Relaxed point defects in Sr4HfO6 (R-3c)

Each is one defect in a periodic cell, named by the atoms that it adds and removes. Nearby atoms may have rearranged, and its site needn't be the most stable one. Unless it was free, the lattice is the bulk crystal's, which may come from another functional.

One interstitial Zn atom (Hf6O36Sr24Zn, charge +2), loosely relaxed in r2SCAN:
67
Lattice="4.9622 -8.5948 0 -4.9622 -8.5948 0 0 0 -12.1205" pbc="T T T"
Hf -4.86 -8.573 -12.098
Sr -2.845 -11.248 -11.649
O -0.865 -12.84 -11.415
O -0.622 -9.911 -11.442
O 1.819 -11.559 -11.252
Sr 1.712 -8.701 -11.166
Sr 1.478 -14.259 -11.143
Sr 0.026 -5.529 -11.096
O 3.85 -7.294 -10.987
O -3.223 -8.157 -10.901
O -0.056 -1.679 -10.603
Hf 0.078 -11.424 -10.146
O 1.019 -6.965 -9.346
O -1.671 -5.794 -9.31
Sr -1.412 -8.554 -9.207
Sr -0.15 -16.907 -9.096
Sr -1.833 -13.997 -9.084
O -1.788 -11.226 -9.122
Zn -3.705 -10.762 -9.092
O 0.698 -4.058 -9.073
Sr 3.163 -11.639 -8.986
O 0.897 -10.032 -8.871
O 0.582 -12.952 -8.841
Hf -0.056 -5.773 -8.037
O -3.466 -9.375 -7.587
O 3.727 -9.872 -7.291
O -0.56 -15.57 -7.204
Sr -0.183 -11.374 -7.095
Sr 1.693 -8.402 -7.042
Sr -3.239 -5.824 -7.026
O -0.799 -7.355 -6.934
O 1.65 -5.649 -6.779
O -1.02 -4.414 -6.745
Sr 1.243 -3.146 -6.534
Hf 4.908 -8.666 -6.088
O 1.01 -12.766 -5.34
O 0.571 -9.869 -5.252
O -1.718 -11.761 -5.182
Sr -1.407 -14.39 -5.03
Sr 3.126 -11.272 -5.041
Sr -1.8 -8.876 -4.975
Sr -0.068 -5.917 -5.022
O -3.828 -7.353 -4.941
O 3.305 -8.406 -4.845
O 0.628 -1.579 -4.797
Hf 0.011 -11.499 -4.042
O 1.699 -6.056 -3.258
O -0.589 -4.205 -3.305
O -1.047 -7.141 -3.183
Sr -3.164 -11.7 -3.033
Sr -4.955 -8.585 -3.035
Sr 1.439 -8.634 -3.027
Sr -3.155 -5.551 -3.044
O 1.762 -11.255 -2.892
O -0.554 -13.086 -2.814
O -1.012 -10.182 -2.767
Hf 0.042 -5.752 -2.029
O -3.9 -9.923 -1.265
O 0.685 -15.651 -1.222
Sr 0.209 -11.482 -1.051
O 3.333 -8.939 -1.132
Sr -1.33 -2.867 -1.101
Sr -1.705 -8.338 -1.031
Sr 3.26 -5.962 -1.042
O 1.132 -4.389 -0.883
O -1.649 -5.417 -0.819
O 0.64 -7.255 -0.735

One interstitial Zn atom (Hf6O36Sr24Zn), loosely relaxed in r2SCAN:
67
Lattice="4.9622 -8.5948 0 -4.9622 -8.5948 0 0 0 -12.1205" pbc="T T T"
Sr -2.958 -11.188 -11.639
O -0.974 -12.802 -11.403
O 1.73 -11.677 -11.321
O -0.672 -9.927 -11.321
Sr 1.445 -14.307 -11.133
Sr 1.781 -8.803 -11.108
Sr 0.031 -5.75 -11.124
O -3.283 -8.259 -10.99
O -0.786 -1.48 -11.009
O 3.887 -7.205 -10.933
Hf 0.067 -11.507 -10.105
O 1.035 -7.154 -9.287
O -1.647 -5.977 -9.319
O 0.816 -4.353 -9.348
Sr -0.014 -17.155 -9.092
Sr -1.769 -14.119 -9.09
Sr -1.499 -8.635 -9.11
Sr -1.696 -3.011 -9.073
Zn 1.415 -2.455 -9.095
O 0.71 -13.075 -8.898
O 1.044 -10.163 -8.864
O -1.594 -11.462 -8.835
Hf 0.006 -5.809 -8.08
O -0.664 -15.562 -7.249
O 3.832 -9.874 -7.198
O -3.283 -8.661 -7.174
Sr 0.003 -11.494 -7.056
Sr -3.195 -5.944 -7.076
Sr 1.742 -8.402 -7.049
O -0.676 -7.33 -6.859
O -0.987 -4.378 -6.863
O 1.653 -5.557 -6.784
Sr 1.25 -3.03 -6.545
Hf 4.927 -8.534 -6.061
O 0.587 -9.867 -5.256
O 1.059 -12.763 -5.245
O -1.703 -11.708 -5.204
Sr -1.425 -14.34 -5.017
Sr 3.137 -11.2 -5.008
Sr -1.815 -8.786 -5.049
Sr -0.071 -5.809 -5.043
O 3.235 -8.329 -4.802
O -3.979 -7.183 -4.789
O 0.636 -1.524 -4.771
Hf -0.01 -11.436 -4.022
O 1.659 -5.953 -3.271
O -0.627 -4.141 -3.293
O -1.09 -7.066 -3.227
Sr 1.747 -14.093 -3.038
Sr 1.41 -8.558 -3.026
Sr 4.93 -8.538 -3.032
Sr 1.765 -3.058 -3.034
O -0.633 -13.007 -2.792
O 1.707 -11.185 -2.837
O -1.057 -10.123 -2.765
Hf -0.012 -5.708 -2.041
O 0.636 -15.558 -1.26
O -3.959 -9.904 -1.293
O 3.248 -8.738 -1.274
Sr -1.781 -8.31 -1.052
Sr 0.112 -11.437 -1.018
Sr 3.214 -5.935 -1.047
Sr -1.402 -2.814 -1.017
O 1.069 -4.379 -0.858
O 0.605 -7.297 -0.819
O -1.669 -5.438 -0.806
Hf -0.035 -17.127 -0.002

One interstitial Zn atom (Hf16O96Sr64Zn, charge +1, atomic moments summing to 0.7 μB), relaxed in r2SCAN:
177
Lattice="9.9244 5.7299 8.0803 -9.9244 5.7299 8.0803 0 -11.4597 8.0803" pbc="T T T"
Sr -0.007 0.013 3.028
O -0.601 1.569 4.848
O -1.083 -1.339 4.903
O 1.694 -0.311 4.912
Sr -3.183 0.196 5.047
Sr 1.786 2.666 5.068
O -3.234 3.087 5.217
O -0.991 -4.398 5.308
O 4.308 1.289 5.272
Sr 1.258 -3.027 5.65
Hf -0.007 0.007 6.076
O 3.268 -3.131 6.939
O -4.298 -1.311 6.86
O 1.04 4.384 6.854
Sr -4.835 2.849 7.025
Sr -0.046 -5.845 7.114
Sr -1.838 -2.652 7.129
Sr 3.197 -0.189 7.099
Sr -1.357 2.873 7.068
Sr 4.963 2.868 7.071
O -1.691 0.274 7.305
O 1.051 1.352 7.3
O 0.596 -1.559 7.406
Hf 4.982 -2.868 8.111
Sr -7.931 3.128 8.489
O -5.947 1.51 8.803
O -5.609 4.393 8.831
O -1.062 -7.106 8.922
O 1.684 -5.996 8.889
O -0.621 -4.182 8.856
O 3.927 1.524 8.882
O -3.232 2.637 8.898
O 6.657 2.635 8.874
O 4.327 4.439 8.88
Sr 1.424 -8.604 9.095
Sr -3.194 -5.533 9.103
Sr -3.541 -0.023 9.088
Sr -0.01 0.047 9.115
Sr 6.392 0.009 9.094
Sr 1.788 3.083 9.105
Sr -3.178 5.533 9.079
Sr 6.721 5.52 9.069
Sr 1.792 -3.059 9.213
O 9.357 4.105 9.216
O -8.22 5.996 9.237
O -1.053 -10.151 9.288
O 4.338 -4.444 9.341
O -3.278 -2.648 9.309
O -6.001 -1.523 9.309
O 3.94 -1.518 9.332
O -0.637 4.154 9.302
O 1.689 5.959 9.304
Hf 0.003 -5.738 10.117
Hf -4.901 2.838 10.061
Hf 4.974 2.861 10.102
O 3.272 -8.851 10.902
O -4.321 -7.017 10.888
O 1.046 -1.336 10.913
O -1.683 -0.223 10.913
O 8.272 -0.178 10.893
O -9.188 1.49 10.894
O 0.653 1.589 10.926
O -3.934 7.228 10.89
O 5.997 7.245 10.871
Sr -1.768 -8.396 11.108
Sr 3.196 -5.944 11.125
Sr -4.956 -2.871 11.111
Sr -1.412 -2.86 11.12
Sr 4.978 -2.865 11.127
Sr -6.723 0.188 11.109
Sr 3.198 0.208 11.121
Sr -1.754 2.654 11.13
Sr 8.152 2.664 11.123
Zn -8.486 3.236 11.109
Sr -6.381 5.733 11.095
Sr -0.006 5.719 11.095
Sr 3.553 5.721 11.096
O 0.64 -7.308 11.345
O -1.681 -5.478 11.329
O 1.051 -4.387 11.331
O -4.321 1.283 11.316
O 5.619 1.286 11.329
O -6.621 2.979 11.319
O 3.296 3.1 11.33
O -3.974 4.198 11.326
O 6.037 4.197 11.322
Hf 0.006 0 12.136
Hf -4.962 8.582 12.12
Hf 9.917 -0.064 12.157
O -6.002 -4.204 12.911
O 3.909 -4.203 12.918
O -3.267 -3.101 12.914
O 6.646 -3.116 12.92
O -5.588 -1.286 12.914
O 4.337 -1.283 12.921
O -1.07 4.386 12.903
O 1.679 5.471 12.884
O -0.64 7.297 12.888
Sr 1.754 8.384 13.008
Sr -3.533 -5.728 13.119
Sr 0.001 -5.722 13.136
Sr 6.364 -5.736 13.116
Sr -8.132 -2.673 13.132
Sr -3.18 -0.198 13.136
Sr 6.722 -0.21 13.143
Sr -4.999 2.847 13.147
Sr 1.427 2.857 13.128
Sr 4.975 2.859 13.131
Sr -3.204 5.927 13.129
Sr 1.774 -2.652 13.152
O 3.93 -7.249 13.341
O 9.248 -1.603 13.324
O 4.347 7.009 13.329
O -3.28 8.807 13.34
O -5.974 -7.271 13.363
O -0.644 -1.573 13.354
O -8.255 0.172 13.409
O 1.691 0.223 13.358
O -1.036 1.349 13.357
Hf -4.94 -2.853 14.135
Hf 4.959 -2.868 14.141
Hf -0.008 5.715 14.109
O 1.053 10.163 14.808
O -1.683 -5.961 14.938
O 8.23 -5.948 14.916
O 0.651 -4.154 14.937
O -9.302 -4.129 14.912
O -3.931 1.521 14.941
O 5.995 1.508 14.942
O 3.277 2.646 14.929
O -4.33 4.425 14.938
Sr -6.706 -5.462 15.089
Sr 3.189 -5.522 15.149
Sr 8.117 -3.117 15.149
Sr 3.542 -0.005 15.148
Sr -1.769 3.067 15.149
Sr 3.21 5.502 15.099
Sr -1.431 8.596 15.121
Sr -1.765 -3.069 15.151
Sr -6.367 -0.029 15.199
Sr 0.001 0.002 15.151
O 1.078 7.064 15.285
O -4.315 -4.443 15.358
O 5.594 -4.445 15.366
O -6.637 -2.649 15.358
O 3.276 -2.623 15.361
O -3.915 -1.525 15.371
O 6.018 -1.531 15.363
O 0.634 4.161 15.357
O -1.669 5.977 15.361
Hf 0.006 -5.727 16.16
Hf 4.942 2.854 16.166
O -1.049 -1.343 16.943
O 1.686 -0.245 16.948
O -0.632 1.581 16.945
Sr 1.412 -2.86 17.15
Sr -4.963 -2.879 17.17
Sr 4.956 -2.859 17.162
Sr -3.185 0.192 17.175
Sr 1.762 2.658 17.167
Sr 0.03 5.752 17.151
O -1.043 -4.386 17.38
O 4.307 1.287 17.388
O -3.259 3.101 17.398
Hf 0 -0.004 18.164
O 3.274 -3.084 18.969
O -4.317 -1.312 18.97
O 1.038 4.378 18.981
Sr -1.777 -2.663 19.177
Sr 3.185 -0.204 19.178
Sr -1.419 2.845 19.169
O 0.624 -1.577 19.387
O -1.7 0.242 19.373
O 1.048 1.342 19.385
Hf 4.972 -2.869 20.182
Sr -0.032 0.037 21.182
Hf 0.002 0.012 24.22
